Relaxed crystal structures

Mn2ZnAl (Fm-3m), relaxed in r2SCAN:
{"group": "Fm-3m", "cell": {"a": 6.086}, "sites": [["Mn", "8c", 0.25, 0.25, 0.25], ["Zn", "4b", 0.5, 0.5, 0.5], ["Al", "4a", 0, 0, 0]]}

Li2Mn5Al3 (R-3m), relaxed in r2SCAN:
{"group": "R-3m", "cell": {"a": 4.305, "c": 26.714}, "sites": [["Al", "3a", 0, 0, 0], ["Al", "6c", 0, 0, 0.1991], ["Li", "6c", 0, 0, 0.4006], ["Mn", "6c", 0, 0, 0.0986], ["Mn", "6c", 0, 0, 0.3001], ["Mn", "3b", 0, 0, 0.5]]}

Li3Mn8Al5 (Pm-3m), relaxed in r2SCAN:
{"group": "Pm-3m", "cell": {"a": 6.124}, "sites": [["Mn", "8g", 0.2502, 0.2502, 0.2502], ["Al", "1a", 0, 0, 0], ["Al", "1b", 0.5, 0.5, 0.5], ["Al", "3d", 0.5, 0, 0], ["Li", "3c", 0, 0.5, 0.5]]}

Li3Mn8Al5 (I4/mmm), relaxed in r2SCAN:
{"group": "I4/mmm", "cell": {"a": 6.202, "c": 11.912}, "sites": [["Mn", "16m", 0.2503, 0.2503, 0.1247], ["Al", "2a", 0, 0, 0], ["Al", "4c", 0, 0.5, 0], ["Al", "4e", 0, 0, 0.2509], ["Li", "2b", 0, 0, 0.5], ["Li", "4d", 0, 0.5, 0.25]]}

Mn2AgAl (Fm-3m), relaxed in r2SCAN:
{"group": "Fm-3m", "cell": {"a": 6.337}, "sites": [["Mn", "8c", 0.25, 0.25, 0.25], ["Ag", "4b", 0.5, 0.5, 0.5], ["Al", "4a", 0, 0, 0]]}
